Relaxed structures: Hf2CS2

In Hf2CS2, every Hf atom was replaced by Ti, Zr or Sn. Each began in the structure of Hf2CS2, and the atoms and the lattice relaxed within its symmetry.

Hf2CS2 (I4/mmm), unstable to distortion according to a learned potential, relaxed in r2SCAN+rVV10 (our DFT code):
{"group": "I4/mmm", "cell": {"a": 4.333, "c": 10.856}, "sites": [["C", "2b", 0, 0, 0.5], ["Hf", "4c", 0, 0.5, 0], ["S", "4e", 0, 0, 0.1448]]}

Hf2CS2 (I4/mmm), unstable to distortion according to a learned potential, relaxed in rVV10 (VASP):
{"group": "I4/mmm", "cell": {"a": 4.378, "c": 10.816}, "sites": [["C", "2b", 0, 0, 0.5], ["Hf", "4c", 0, 0.5, 0], ["S", "4e", 0, 0, 0.1475]]}

Hf2CS2 (I4/mmm), unstable to distortion according to a learned potential, relaxed in LDA (our DFT code):
{"group": "I4/mmm", "cell": {"a": 4.286, "c": 10.557}, "sites": [["C", "2b", 0, 0, 0.5], ["Hf", "4c", 0, 0.5, 0], ["S", "4e", 0, 0, 0.147]]}

Ti2CS2 (I4/mmm), unstable to distortion according to a learned potential, relaxed in rVV10 (VASP):
{"group": "I4/mmm", "cell": {"a": 4.09, "c": 10.697}, "sites": [["C", "2b", 0, 0, 0.5], ["S", "4e", 0, 0, 0.1449], ["Ti", "4c", 0, 0.5, 0]]}

Ti2CS2 (I4/mmm), unstable to distortion according to a learned potential, relaxed in LDA (our DFT code):
{"group": "I4/mmm", "cell": {"a": 4.006, "c": 10.281}, "sites": [["C", "2b", 0, 0, 0.5], ["S", "4e", 0, 0, 0.1463], ["Ti", "4c", 0, 0.5, 0]]}

Zr2CS2 (I4/mmm), unstable to distortion according to a learned potential, relaxed in r2SCAN+rVV10 (our DFT code):
{"group": "I4/mmm", "cell": {"a": 4.396, "c": 10.78}, "sites": [["C", "2b", 0, 0, 0.5], ["S", "4e", 0, 0, 0.1457], ["Zr", "4c", 0, 0.5, 0]]}

Zr2CS2 (I4/mmm), unstable to distortion according to a learned potential, relaxed in rVV10 (VASP):
{"group": "I4/mmm", "cell": {"a": 4.436, "c": 10.709}, "sites": [["C", "2b", 0, 0, 0.5], ["S", "4e", 0, 0, 0.1487], ["Zr", "4c", 0, 0.5, 0]]}

Zr2CS2 (I4/mmm), unstable to distortion according to a learned potential, relaxed in LDA (our DFT code):
{"group": "I4/mmm", "cell": {"a": 4.348, "c": 10.394}, "sites": [["C", "2b", 0, 0, 0.5], ["S", "4e", 0, 0, 0.1488], ["Zr", "4c", 0, 0.5, 0]]}

Sn2CS2 (I4/mmm), unstable to distortion according to a learned potential, relaxed in r2SCAN+rVV10 (our DFT code):
{"group": "I4/mmm", "cell": {"a": 4.78, "c": 7.902}, "sites": [["C", "2b", 0, 0, 0.5], ["S", "4e", 0, 0, 0.1956], ["Sn", "4c", 0, 0.5, 0]]}

Sn2CS2 (I4/mmm), unstable to distortion according to a learned potential, relaxed in rVV10 (VASP):
{"group": "I4/mmm", "cell": {"a": 4.889, "c": 8.114}, "sites": [["C", "2b", 0, 0, 0.5], ["S", "4e", 0, 0, 0.1959], ["Sn", "4c", 0, 0.5, 0]]}

Sn2CS2 (I4/mmm), unstable to distortion according to a learned potential, relaxed in LDA (our DFT code):
{"group": "I4/mmm", "cell": {"a": 4.728, "c": 7.718}, "sites": [["C", "2b", 0, 0, 0.5], ["S", "4e", 0, 0, 0.1983], ["Sn", "4c", 0, 0.5, 0]]}

Ti2CS2 (I4/mmm), held on the lattice of Hf2CS2, relaxed in r2SCAN+rVV10 (our DFT code):
{"group": "I4/mmm", "cell": {"a": 4.333, "c": 10.854}, "sites": [["C", "2b", 0, 0, 0.5], ["S", "4e", 0, 0, 0.1363], ["Ti", "4c", 0, 0.5, 0]]}

Ti2CS2 (I4/mmm), held on the lattice of Hf2CS2, relaxed in rVV10 (VASP):
{"group": "I4/mmm", "cell": {"a": 4.378, "c": 10.817}, "sites": [["C", "2b", 0, 0, 0.5], ["S", "4e", 0, 0, 0.1386], ["Ti", "4c", 0, 0.5, 0]]}

Ti2CS2 (I4/mmm), held on the lattice of Hf2CS2, relaxed in LDA (our DFT code):
{"group": "I4/mmm", "cell": {"a": 4.286, "c": 10.562}, "sites": [["C", "2b", 0, 0, 0.5], ["S", "4e", 0, 0, 0.1368], ["Ti", "4c", 0, 0.5, 0]]}
